Relaxed surfaces of Cu2ZnIn2S5 (Cm)

Miller indices refer to the conventional cell with roughly a = 20.5 Å, b = 3.9 Å, c = 5.5 Å, beta = 105.7°. A slab's termination, or an adsorbate's site, needn't be the most stable one. Unless it was free, the lattice is the bulk crystal's, which may come from another functional.

A (010) slab with CO added as an adsorbate (CCu20In20OS50Zn10), relaxed in r2SCAN with the first 60 atoms held:
102
Lattice="10.9511 0 0 -0.0014 19.5083 0 0 0 22.1619" pbc="T T F"
S 1.344 1.971 5.729
S 6.819 1.971 5.729
S 1.463 9.572 5.732
S 6.939 9.572 5.732
S 1.497 13.605 5.718
S 6.972 13.605 5.718
S 1.297 5.861 5.768
S 6.773 5.861 5.768
S 1.472 17.765 5.83
S 6.947 17.765 5.83
In 0.363 15.71 6.29
In 5.839 15.71 6.29
Cu 0.387 0.109 6.438
Cu 5.862 0.109 6.438
Cu 0.432 3.876 6.384
Cu 5.907 3.876 6.384
Zn 0.287 7.738 6.434
Zn 5.763 7.738 6.434
In 0.331 11.559 6.368
In 5.807 11.559 6.368
In 2.687 1.929 7.746
In 8.163 1.929 7.746
In 2.712 5.788 7.763
In 8.187 5.788 7.763
Cu 2.501 9.73 7.795
Cu 7.977 9.73 7.795
S 3.834 11.706 7.82
S 9.31 11.706 7.82
Cu 2.549 13.674 7.796
Cu 8.024 13.674 7.796
S 3.89 15.589 7.835
S 9.366 15.589 7.835
Zn 2.68 17.778 7.817
Zn 8.156 17.778 7.817
S 4.253 3.896 7.904
S 9.729 3.896 7.904
S 4.047 7.949 7.912
S 9.522 7.949 7.912
S 4.198 19.457 7.926
S 9.674 19.457 7.926
Cu 0.014 0.061 9.831
Cu 5.49 0.061 9.831
S 1.28 1.971 9.831
S 6.755 1.971 9.831
Cu 0.03 3.888 9.831
Cu 5.505 3.888 9.831
S 1.239 5.89 9.831
S 6.715 5.89 9.831
Zn 5.397 7.835 9.831
Zn 10.873 7.835 9.831
S 1.374 9.708 9.831
S 6.85 9.708 9.831
In 5.314 11.629 9.831
In 10.789 11.629 9.831
S 1.385 13.637 9.831
S 6.86 13.637 9.831
In 5.408 15.7 9.831
In 10.884 15.7 9.831
S 1.405 17.666 9.831
S 6.88 17.666 9.831
S 9.52 7.945 11.749
S 9.669 19.456 11.74
S 4.267 3.9 11.767
S 9.719 3.876 11.762
S 4.047 7.949 11.75
S 3.829 11.71 11.838
S 9.308 11.709 11.842
S 3.888 15.59 11.826
S 9.368 15.59 11.827
Zn 2.694 17.821 11.831
Zn 8.14 17.791 11.847
S 4.255 19.459 11.764
In 2.717 1.918 11.896
In 8.132 1.911 11.93
In 2.713 5.779 11.899
In 8.188 5.774 11.9
Cu 2.497 9.727 11.869
Cu 7.976 9.725 11.867
Cu 2.541 13.677 11.869
Cu 8.025 13.678 11.867
Cu 0.397 0.097 13.215
Zn 0.284 7.737 13.23
Zn 5.766 7.752 13.228
Cu 0.438 3.873 13.263
Cu 5.919 3.886 13.299
In 0.329 11.559 13.289
In 5.795 11.58 13.291
In 0.384 15.696 13.348
In 5.837 15.718 13.349
Cu 5.387 0.14 13.814
S 1.484 17.75 13.82
S 6.922 17.758 13.809
S 6.787 1.947 13.928
S 1.36 1.965 13.907
S 1.296 5.861 13.891
S 6.779 5.88 13.898
S 1.461 9.578 13.93
S 6.935 9.601 13.927
S 6.961 13.628 13.944
S 1.503 13.593 13.954
C 4.358 0.031 15.324
O 3.804 0.046 16.315

A (010) slab with CO added as an adsorbate (CCu20In20OS50Zn10), relaxed in r2SCAN with the first 60 atoms held:
102
Lattice="10.9511 0 0 -0.0014 19.5083 0 0 0 22.1619" pbc="T T F"
S 1.344 1.971 5.729
S 6.819 1.971 5.729
S 1.463 9.572 5.732
S 6.939 9.572 5.732
S 1.497 13.605 5.718
S 6.972 13.605 5.718
S 1.297 5.861 5.768
S 6.773 5.861 5.768
S 1.472 17.765 5.83
S 6.947 17.765 5.83
In 0.363 15.71 6.29
In 5.839 15.71 6.29
Cu 0.387 0.109 6.438
Cu 5.862 0.109 6.438
Cu 0.432 3.876 6.384
Cu 5.907 3.876 6.384
Zn 0.287 7.738 6.434
Zn 5.763 7.738 6.434
In 0.331 11.559 6.368
In 5.807 11.559 6.368
In 2.687 1.929 7.746
In 8.163 1.929 7.746
In 2.712 5.788 7.763
In 8.187 5.788 7.763
Cu 2.501 9.73 7.795
Cu 7.977 9.73 7.795
S 3.834 11.706 7.82
S 9.31 11.706 7.82
Cu 2.549 13.674 7.796
Cu 8.024 13.674 7.796
S 3.89 15.589 7.835
S 9.366 15.589 7.835
Zn 2.68 17.778 7.817
Zn 8.156 17.778 7.817
S 4.253 3.896 7.904
S 9.729 3.896 7.904
S 4.047 7.949 7.912
S 9.522 7.949 7.912
S 4.198 19.457 7.926
S 9.674 19.457 7.926
Cu 0.014 0.061 9.831
Cu 5.49 0.061 9.831
S 1.28 1.971 9.831
S 6.755 1.971 9.831
Cu 0.03 3.888 9.831
Cu 5.505 3.888 9.831
S 1.239 5.89 9.831
S 6.715 5.89 9.831
Zn 5.397 7.835 9.831
Zn 10.873 7.835 9.831
S 1.374 9.708 9.831
S 6.85 9.708 9.831
In 5.314 11.629 9.831
In 10.789 11.629 9.831
S 1.385 13.637 9.831
S 6.86 13.637 9.831
In 5.408 15.7 9.831
In 10.884 15.7 9.831
S 1.405 17.666 9.831
S 6.88 17.666 9.831
S 4.047 7.953 11.749
S 9.677 19.441 11.742
S 4.203 19.455 11.742
S 4.263 3.898 11.765
S 9.732 3.891 11.762
S 9.524 7.947 11.751
S 3.829 11.711 11.838
S 9.315 11.709 11.848
S 3.862 15.593 11.789
S 9.36 15.579 11.823
Zn 2.68 17.784 11.825
In 2.694 1.932 11.913
In 8.165 1.92 11.918
In 2.715 5.784 11.898
In 8.187 5.78 11.9
Cu 2.494 9.73 11.871
Cu 7.979 9.726 11.865
Cu 2.529 13.668 11.875
Cu 8.021 13.663 11.864
Zn 8.142 17.771 11.851
Cu 0.396 0.1 13.223
Cu 5.866 0.116 13.23
Zn 0.289 7.738 13.231
Zn 5.769 7.768 13.226
Cu 0.439 3.875 13.277
Cu 5.923 3.901 13.281
In 0.346 11.554 13.279
In 5.8 11.599 13.292
In 0.357 15.69 13.351
In 5.677 15.75 13.468
S 1.482 17.737 13.828
S 6.938 17.742 13.829
S 1.351 1.965 13.932
S 6.821 1.983 13.931
S 1.303 5.863 13.894
S 6.777 5.892 13.897
S 1.469 9.575 13.939
S 6.935 9.615 13.925
S 6.926 13.664 13.923
S 1.504 13.6 13.964
C 4.123 15.994 15.462
O 3.754 16.162 16.509
